Relaxed structures from a DFT study of the etch step (*Si)SiH2F + H2O(g) → *SiH + SiH2F(OH)(g) (H2O breaking the last Si-Si back bond) on Si(111), with one H on each top Si atom

They can include metastable forms, forms that only their symmetry keeps from distorting, and reference structures, such as a clean host or a free molecule. Many lattices were held, and may come from another functional. Learned potentials proposed many of the starting structures, and made any amorphous part.

A slab (1 F, 19 H and 55 Si atoms), relaxed in r2SCAN+rVV10 with the first 27 atoms held:
75
Lattice="11.531 0 0 -5.7655 9.9861 0 0 0 25" pbc="T T F"
H 1.922 1.11 6
H 5.765 1.11 6
H 9.609 1.11 6
H 0 4.438 6
H 3.844 4.438 6
H 7.687 4.438 6
H -1.922 7.767 6
H 1.922 7.767 6
H 5.766 7.767 6
Si 1.922 1.11 7.496
Si 5.765 1.11 7.496
Si 9.609 1.11 7.496
Si 0 4.438 7.496
Si 3.844 4.438 7.496
Si 7.687 4.438 7.496
Si -1.922 7.767 7.496
Si 1.922 7.767 7.496
Si 5.766 7.767 7.496
Si 0 0 8.28
Si 3.844 0 8.28
Si 7.687 0 8.28
Si -1.922 3.329 8.28
Si 1.922 3.329 8.28
Si 5.766 3.329 8.28
Si -3.844 6.657 8.28
Si 0 6.657 8.28
Si 3.844 6.657 8.28
Si 0 0 10.628
Si 7.688 0 10.629
Si 1.923 3.327 10.629
Si 5.767 3.328 10.629
Si 9.609 3.327 10.629
Si -3.842 6.659 10.626
Si 0 6.657 10.626
Si 3.846 6.658 10.629
Si -1.921 9.984 10.627
Si 0 2.219 11.415
Si 3.845 2.216 11.412
Si 7.688 2.218 11.418
Si -1.921 5.547 11.411
Si 1.923 5.548 11.411
Si 5.77 5.549 11.411
Si -3.843 8.877 11.412
Si 0.001 8.875 11.411
Si 3.845 8.876 11.415
Si 0 2.218 13.767
Si 3.845 2.216 13.762
Si 7.686 2.22 13.771
Si -1.924 5.549 13.759
Si 5.77 5.55 13.761
Si 1.917 5.551 13.761
Si -3.842 8.877 13.762
Si -0.001 8.878 13.76
Si 3.845 8.878 13.767
Si 1.922 1.109 14.526
Si 5.766 1.107 14.532
Si 9.609 1.11 14.53
Si -0.003 4.438 14.524
Si 3.844 4.44 14.516
Si 7.69 4.44 14.531
Si -1.92 7.766 14.522
Si 1.921 7.77 14.524
Si 5.768 7.768 14.526
H 1.923 1.102 16.021
H 5.762 1.095 16.025
H 9.612 1.108 16.024
H -0.005 4.443 16.019
H 7.698 4.45 16.024
H -1.92 7.766 16.017
H 1.916 7.77 16.02
H 5.774 7.77 16.021
Si 3.859 4.439 16.852
F 5.185 3.675 17.348
H 2.689 3.719 17.415
H 3.898 5.814 17.408

A slab (1 F, 19 H and 55 Si atoms), relaxed in r2SCAN+rVV10 with the first 27 atoms held:
75
Lattice="11.531 0 0 -5.7655 9.9861 0 0 0 27.5" pbc="T T F"
H 1.922 1.11 6
H 5.765 1.11 6
H 9.609 1.11 6
H 0 4.438 6
H 3.844 4.438 6
H 7.687 4.438 6
H -1.922 7.767 6
H 1.922 7.767 6
H 5.766 7.767 6
Si 1.922 1.11 7.496
Si 5.765 1.11 7.496
Si 9.609 1.11 7.496
Si 0 4.438 7.496
Si 3.844 4.438 7.496
Si 7.687 4.438 7.496
Si -1.922 7.767 7.496
Si 1.922 7.767 7.496
Si 5.766 7.767 7.496
Si 0 0 8.28
Si 3.844 0 8.28
Si 7.687 0 8.28
Si -1.922 3.329 8.28
Si 1.922 3.329 8.28
Si 5.766 3.329 8.28
Si -3.844 6.657 8.28
Si 0 6.657 8.28
Si 3.844 6.657 8.28
Si 0.001 0 10.627
Si 7.688 0.001 10.628
Si 1.923 3.327 10.628
Si 5.767 3.328 10.628
Si 9.609 3.327 10.628
Si -3.842 6.657 10.626
Si 0 6.657 10.626
Si 3.845 6.657 10.628
Si -1.921 9.985 10.626
Si 0.001 2.219 11.413
Si 3.846 2.216 11.411
Si 7.688 2.218 11.419
Si -1.921 5.546 11.412
Si 1.922 5.547 11.409
Si 5.769 5.547 11.411
Si -3.843 8.876 11.411
Si 0.002 8.876 11.41
Si 3.845 8.876 11.413
Si 0 2.217 13.764
Si 3.845 2.215 13.761
Si 7.686 2.219 13.771
Si -1.924 5.546 13.76
Si 1.918 5.549 13.758
Si 5.771 5.548 13.76
Si -3.841 8.875 13.761
Si -0.001 8.878 13.759
Si 3.845 8.876 13.764
Si 1.922 1.108 14.524
Si 5.766 1.106 14.533
Si 9.61 1.108 14.528
Si -0.002 4.436 14.523
Si 3.844 4.439 14.514
Si 7.69 4.438 14.533
Si -1.919 7.765 14.523
Si 1.921 7.768 14.522
Si 5.768 7.767 14.523
H 1.923 1.102 16.019
H 5.762 1.095 16.026
H 9.615 1.106 16.023
H -0.002 4.44 16.019
H 7.696 4.448 16.026
H -1.918 7.765 16.018
H 1.917 7.766 16.017
H 5.773 7.769 16.018
Si 3.845 4.449 16.851
H 2.673 3.73 17.408
F 5.169 3.695 17.364
H 3.875 5.829 17.397

A slab (1 F, 21 H, 1 O and 55 Si atoms), relaxed in r2SCAN+rVV10 with the first 27 atoms held:
78
Lattice="11.531 0 0 -5.7655 9.9861 0 0 0 27.5" pbc="T T F"
H 1.922 1.11 6
H 5.765 1.11 6
H 9.609 1.11 6
H 0 4.438 6
H 3.844 4.438 6
H 7.687 4.438 6
H -1.922 7.767 6
H 1.922 7.767 6
H 5.766 7.767 6
Si 1.922 1.11 7.496
Si 5.765 1.11 7.496
Si 9.609 1.11 7.496
Si 0 4.438 7.496
Si 3.844 4.438 7.496
Si 7.687 4.438 7.496
Si -1.922 7.767 7.496
Si 1.922 7.767 7.496
Si 5.766 7.767 7.496
Si 0 0 8.28
Si 3.844 0 8.28
Si 7.687 0 8.28
Si -1.922 3.329 8.28
Si 1.922 3.329 8.28
Si 5.766 3.329 8.28
Si -3.844 6.657 8.28
Si 0 6.657 8.28
Si 3.844 6.657 8.28
Si 7.686 0 10.62
Si -1.921 3.332 10.628
Si 1.922 3.328 10.628
Si 5.765 3.332 10.629
Si -3.843 6.659 10.633
Si -0.002 6.657 10.629
Si 3.846 6.655 10.629
Si -5.761 9.985 10.628
Si -1.925 9.984 10.629
Si 0 2.218 11.41
Si 3.844 2.217 11.412
Si 7.688 2.217 11.4
Si -1.923 5.549 11.426
Si 1.922 5.548 11.41
Si 5.769 5.55 11.427
Si -3.843 8.875 11.431
Si 0.002 8.878 11.404
Si 3.842 8.878 11.399
Si 7.688 2.216 13.742
Si -0.002 8.875 13.749
Si 3.843 8.877 13.741
Si 0 2.216 13.759
Si 3.844 2.214 13.762
Si 1.921 5.55 13.76
Si -1.923 5.552 13.783
Si 5.774 5.556 13.785
Si -3.842 8.871 13.79
Si 1.92 1.11 14.53
Si 5.772 1.107 14.515
Si 9.606 1.106 14.511
Si 0.003 4.433 14.526
Si 3.845 4.436 14.521
Si 7.693 4.421 14.53
Si -1.91 7.772 14.546
Si 1.924 7.774 14.513
Si 5.751 7.78 14.54
H 1.913 1.128 16.026
H 5.779 1.109 16.012
H 9.598 1.102 16.007
H 7.697 4.341 16.02
H 0.017 4.422 16.023
H -1.843 7.804 16.034
H 1.926 7.783 16.009
H 5.675 7.821 16.027
Si 3.817 4.441 16.867
H 3.775 3.068 17.427
F 5.175 5.119 17.435
H 2.695 5.24 17.417
O 7.625 6.751 17.358
H 6.826 6.222 17.473
H -3.203 6.208 17.728

A slab (1 F, 21 H, 1 O and 55 Si atoms), relaxed in r2SCAN+rVV10 with the first 27 atoms held:
78
Lattice="11.531 0 0 -5.7655 9.9861 0 0 0 27.5" pbc="T T F"
H 1.922 1.11 6
H 5.765 1.11 6
H 9.609 1.11 6
H 0 4.438 6
H 3.844 4.438 6
H 7.687 4.438 6
H -1.922 7.767 6
H 1.922 7.767 6
H 5.766 7.767 6
Si 1.922 1.11 7.496
Si 5.765 1.11 7.496
Si 9.609 1.11 7.496
Si 0 4.438 7.496
Si 3.844 4.438 7.496
Si 7.687 4.438 7.496
Si -1.922 7.767 7.496
Si 1.922 7.767 7.496
Si 5.766 7.767 7.496
Si 0 0 8.28
Si 3.844 0 8.28
Si 7.687 0 8.28
Si -1.922 3.329 8.28
Si 1.922 3.329 8.28
Si 5.766 3.329 8.28
Si -3.844 6.657 8.28
Si 0 6.657 8.28
Si 3.844 6.657 8.28
Si -0.001 0 10.627
Si 3.845 0 10.625
Si 7.686 0.001 10.628
Si 1.922 3.329 10.628
Si 5.765 3.331 10.63
Si 9.608 3.328 10.628
Si 0 6.658 10.627
Si 3.845 6.656 10.63
Si 7.685 6.656 10.629
Si 0 2.219 11.412
Si 3.844 2.217 11.409
Si 7.687 2.219 11.414
Si -1.921 5.547 11.411
Si 1.921 5.548 11.412
Si 5.766 5.548 11.427
Si -3.843 8.876 11.407
Si 0 8.877 11.413
Si 3.843 8.876 11.41
Si 0 2.218 13.762
Si 3.845 2.213 13.757
Si 7.687 2.219 13.764
Si -1.923 5.545 13.76
Si 1.92 5.547 13.761
Si 5.768 5.54 13.786
Si -3.836 8.879 13.755
Si -0.001 8.877 13.763
Si 3.837 8.879 13.759
Si 1.923 1.109 14.522
Si 5.767 1.108 14.526
Si 9.609 1.109 14.524
Si -0.001 4.437 14.523
Si 3.836 4.429 14.519
Si 7.697 4.433 14.538
Si -1.92 7.763 14.523
Si 1.92 7.765 14.525
Si 5.768 7.775 14.505
H 1.926 1.108 16.017
H 5.765 1.109 16.021
H 9.611 1.102 16.019
H -0.001 4.436 16.019
H 3.809 4.398 16.012
H 7.716 4.426 16.03
H -1.929 7.763 16.019
H 1.921 7.771 16.019
H 5.774 7.831 16.005
H 6.036 6.444 17.307
O 5.828 5.625 17.769
H 3.37 6.358 17.959
Si 4.427 5.543 18.597
H 4.082 4.117 18.716
F 4.613 6.117 20.071

A slab (1 F, 21 H, 1 O and 55 Si atoms), relaxed in r2SCAN+rVV10 with the first 27 atoms held:
78
Lattice="11.531 0 0 -5.7655 9.9861 0 0 0 27.5" pbc="T T F"
H 1.922 1.11 6
H 5.765 1.11 6
H 9.609 1.11 6
H 0 4.438 6
H 3.844 4.438 6
H 7.687 4.438 6
H -1.922 7.767 6
H 1.922 7.767 6
H 5.766 7.767 6
Si 1.922 1.11 7.496
Si 5.765 1.11 7.496
Si 9.609 1.11 7.496
Si 0 4.438 7.496
Si 3.844 4.438 7.496
Si 7.687 4.438 7.496
Si -1.922 7.767 7.496
Si 1.922 7.767 7.496
Si 5.766 7.767 7.496
Si 0 0 8.28
Si 3.844 0 8.28
Si 7.687 0 8.28
Si -1.922 3.329 8.28
Si 1.922 3.329 8.28
Si 5.766 3.329 8.28
Si -3.844 6.657 8.28
Si 0 6.657 8.28
Si 3.844 6.657 8.28
Si 3.841 0.003 10.626
Si 7.689 0.004 10.627
Si 1.927 3.329 10.633
Si 5.767 3.328 10.631
Si 9.606 3.325 10.627
Si 0.009 6.652 10.625
Si 3.846 6.653 10.632
Si 7.684 6.657 10.626
Si -5.762 9.985 10.624
Si 0.002 2.217 11.405
Si 3.848 2.219 11.425
Si 7.686 2.219 11.428
Si -1.919 5.549 11.39
Si 1.928 5.545 11.437
Si 5.768 5.545 11.425
Si -3.842 8.875 11.413
Si -0.001 8.873 11.389
Si 3.847 8.876 11.404
Si -1.936 5.552 13.728
Si -0.012 8.886 13.727
Si 0.002 2.205 13.752
Si 3.851 2.232 13.779
Si 7.684 2.221 13.785
Si 1.93 5.542 13.804
Si 5.758 5.535 13.78
Si -3.844 8.877 13.763
Si 3.857 8.881 13.751
Si 1.928 1.111 14.526
Si 5.765 1.096 14.535
Si 9.611 1.108 14.525
Si -0.025 4.43 14.485
Si 7.697 4.445 14.535
Si -1.917 7.763 14.506
Si 1.916 7.792 14.485
Si 5.768 7.761 14.526
Si 3.843 4.439 14.603
H 5.768 1.005 16.022
H 1.908 1.107 16.021
H 9.629 1.097 16.02
H -0.11 4.392 15.985
H 7.777 4.488 16.023
H -1.899 7.754 16.002
H 5.759 7.782 16.021
H 1.906 7.885 15.985
F 5.581 3.428 16.924
Si 4.172 4.247 16.933
H 1.195 5.086 17.039
H 1.958 6.412 17.028
O 1.998 5.509 17.372
H 3.251 3.334 17.639
H 4.51 5.499 17.639

A slab (1 F, 21 H, 1 O and 55 Si atoms), relaxed in r2SCAN+rVV10 with the first 27 atoms held:
78
Lattice="11.531 0 0 -5.7655 9.9861 0 0 0 27.5" pbc="T T F"
H 1.922 1.11 6
H 5.765 1.11 6
H 9.609 1.11 6
H 0 4.438 6
H 3.844 4.438 6
H 7.687 4.438 6
H -1.922 7.767 6
H 1.922 7.767 6
H 5.766 7.767 6
Si 1.922 1.11 7.496
Si 5.765 1.11 7.496
Si 9.609 1.11 7.496
Si 0 4.438 7.496
Si 3.844 4.438 7.496
Si 7.687 4.438 7.496
Si -1.922 7.767 7.496
Si 1.922 7.767 7.496
Si 5.766 7.767 7.496
Si 0 0 8.28
Si 3.844 0 8.28
Si 7.687 0 8.28
Si -1.922 3.329 8.28
Si 1.922 3.329 8.28
Si 5.766 3.329 8.28
Si -3.844 6.657 8.28
Si 0 6.657 8.28
Si 3.844 6.657 8.28
Si 0.003 0 10.62
Si 7.686 0 10.628
Si -1.922 3.331 10.629
Si 1.922 3.332 10.629
Si 5.767 3.328 10.628
Si -3.84 6.654 10.628
Si -0.001 6.658 10.631
Si 3.843 6.656 10.629
Si -1.92 9.984 10.627
Si 0.001 2.217 11.404
Si 3.845 2.217 11.409
Si 7.689 2.219 11.416
Si -1.919 5.547 11.428
Si 5.768 5.547 11.413
Si 1.92 5.55 11.423
Si -3.843 8.874 11.406
Si 0 8.876 11.421
Si 3.848 8.878 11.399
Si 0.002 2.217 13.748
Si 3.85 8.879 13.742
Si 3.843 2.211 13.758
Si 7.691 2.22 13.767
Si -1.915 5.547 13.784
Si 5.772 5.548 13.764
Si 1.915 5.551 13.779
Si -3.838 8.869 13.752
Si 0 8.873 13.774
Si 1.917 1.1 14.514
Si 5.768 1.109 14.526
Si 9.616 1.107 14.516
Si 0.002 4.421 14.541
Si 3.847 4.434 14.516
Si 7.692 4.437 14.535
Si -1.924 7.768 14.54
Si 1.937 7.78 14.522
Si 5.766 7.77 14.516
H 1.91 1.089 16.009
H 5.758 1.12 16.024
H 9.623 1.099 16.011
H 0.009 4.361 16.03
H 7.685 4.433 16.029
H -1.964 7.797 16.031
H 1.989 7.838 16.01
H 5.76 7.77 16.012
Si 3.782 4.357 16.854
H 3.068 3.152 17.341
F 2.951 5.631 17.413
H 5.127 4.418 17.477
H 1.011 6.252 17.519
O 0.086 6.522 17.461
H 0.067 7.393 17.87

A slab (1 F, 21 H, 1 O and 55 Si atoms), relaxed in r2SCAN+rVV10 with the first 27 atoms held:
78
Lattice="11.531 0 0 -5.7655 9.9861 0 0 0 27.5" pbc="T T F"
H 1.922 1.11 6
H 5.765 1.11 6
H 9.609 1.11 6
H 0 4.438 6
H 3.844 4.438 6
H 7.687 4.438 6
H -1.922 7.767 6
H 1.922 7.767 6
H 5.766 7.767 6
Si 1.922 1.11 7.496
Si 5.765 1.11 7.496
Si 9.609 1.11 7.496
Si 0 4.438 7.496
Si 3.844 4.438 7.496
Si 7.687 4.438 7.496
Si -1.922 7.767 7.496
Si 1.922 7.767 7.496
Si 5.766 7.767 7.496
Si 0 0 8.28
Si 3.844 0 8.28
Si 7.687 0 8.28
Si -1.922 3.329 8.28
Si 1.922 3.329 8.28
Si 5.766 3.329 8.28
Si -3.844 6.657 8.28
Si 0 6.657 8.28
Si 3.844 6.657 8.28
Si 3.842 0.003 10.626
Si 7.689 0.004 10.627
Si 1.927 3.329 10.633
Si 5.766 3.329 10.632
Si 9.606 3.325 10.627
Si 0.009 6.652 10.625
Si 3.846 6.653 10.633
Si 7.683 6.657 10.626
Si -5.763 9.984 10.624
Si 0.001 2.217 11.404
Si 3.847 2.219 11.425
Si 7.685 2.22 11.428
Si -1.92 5.549 11.389
Si 1.927 5.544 11.437
Si 5.768 5.545 11.426
Si -3.842 8.876 11.412
Si -0.001 8.874 11.389
Si 3.846 8.876 11.404
Si -1.936 5.552 13.728
Si -0.011 8.886 13.728
Si 0.001 2.204 13.751
Si 3.851 2.232 13.779
Si 7.682 2.221 13.785
Si 1.929 5.542 13.804
Si 5.758 5.536 13.78
Si -3.844 8.877 13.762
Si 3.856 8.88 13.751
Si 1.928 1.111 14.525
Si 5.764 1.096 14.536
Si 9.61 1.107 14.524
Si -0.026 4.429 14.486
Si 7.697 4.445 14.536
Si -1.916 7.763 14.505
Si 1.916 7.791 14.487
Si 5.768 7.762 14.525
Si 3.843 4.439 14.602
H 5.766 1.007 16.024
H 1.908 1.106 16.02
H 9.628 1.096 16.019
H -0.11 4.389 15.986
H 7.777 4.488 16.024
H -1.902 7.754 16.001
H 5.762 7.783 16.021
H 1.905 7.881 15.987
F 5.585 3.429 16.913
Si 4.171 4.242 16.932
H 1.208 5.077 17.002
H 1.987 6.394 17.047
O 2.009 5.481 17.365
H 3.259 3.318 17.634
H 4.51 5.49 17.643

A slab (1 F, 21 H, 1 O and 55 Si atoms), relaxed in r2SCAN+rVV10 with the first 27 atoms held:
78
Lattice="11.531 0 0 -5.7655 9.9861 0 0 0 27.5" pbc="T T F"
H 1.922 1.11 6
H 5.765 1.11 6
H 9.609 1.11 6
H 0 4.438 6
H 3.844 4.438 6
H 7.687 4.438 6
H -1.922 7.767 6
H 1.922 7.767 6
H 5.766 7.767 6
Si 1.922 1.11 7.496
Si 5.765 1.11 7.496
Si 9.609 1.11 7.496
Si 0 4.438 7.496
Si 3.844 4.438 7.496
Si 7.687 4.438 7.496
Si -1.922 7.767 7.496
Si 1.922 7.767 7.496
Si 5.766 7.767 7.496
Si 0 0 8.28
Si 3.844 0 8.28
Si 7.687 0 8.28
Si -1.922 3.329 8.28
Si 1.922 3.329 8.28
Si 5.766 3.329 8.28
Si -3.844 6.657 8.28
Si 0 6.657 8.28
Si 3.844 6.657 8.28
Si 0.001 -0.001 10.627
Si 7.687 0 10.628
Si -1.922 3.33 10.626
Si 1.923 3.327 10.629
Si 5.765 3.326 10.629
Si -3.842 6.657 10.627
Si 0 6.66 10.628
Si 3.843 6.657 10.628
Si -1.921 9.985 10.628
Si -0.001 2.219 11.408
Si 3.844 2.215 11.418
Si 7.69 2.219 11.412
Si -1.92 5.548 11.413
Si 1.922 5.547 11.412
Si 5.768 5.547 11.409
Si -3.843 8.875 11.414
Si 0.001 8.878 11.418
Si 3.845 8.877 11.413
Si 0.001 2.218 13.755
Si 3.848 2.205 13.772
Si 7.688 2.217 13.759
Si 1.92 5.549 13.762
Si 5.774 5.548 13.759
Si -1.917 5.553 13.762
Si -3.839 8.875 13.764
Si 0 8.88 13.769
Si 3.844 8.876 13.764
Si 1.915 1.107 14.526
Si 5.776 1.109 14.542
Si 9.612 1.111 14.522
Si 0.001 4.434 14.524
Si 3.846 4.434 14.512
Si 7.697 4.435 14.521
Si -1.919 7.769 14.532
Si 1.923 7.768 14.527
Si 5.768 7.767 14.522
H 1.882 1.096 16.016
H 5.791 1.114 16.033
H 9.614 1.113 16.017
H 0.005 4.434 16.02
H 7.703 4.438 16.016
H -1.922 7.765 16.026
H 1.921 7.77 16.022
H 5.767 7.761 16.018
Si 3.93 4.445 16.845
F 2.833 3.408 17.438
H 5.248 3.991 17.351
H 3.61 5.774 17.421
O 3.929 0.732 17.918
H 3.383 1.527 17.881
H 3.633 0.271 18.708
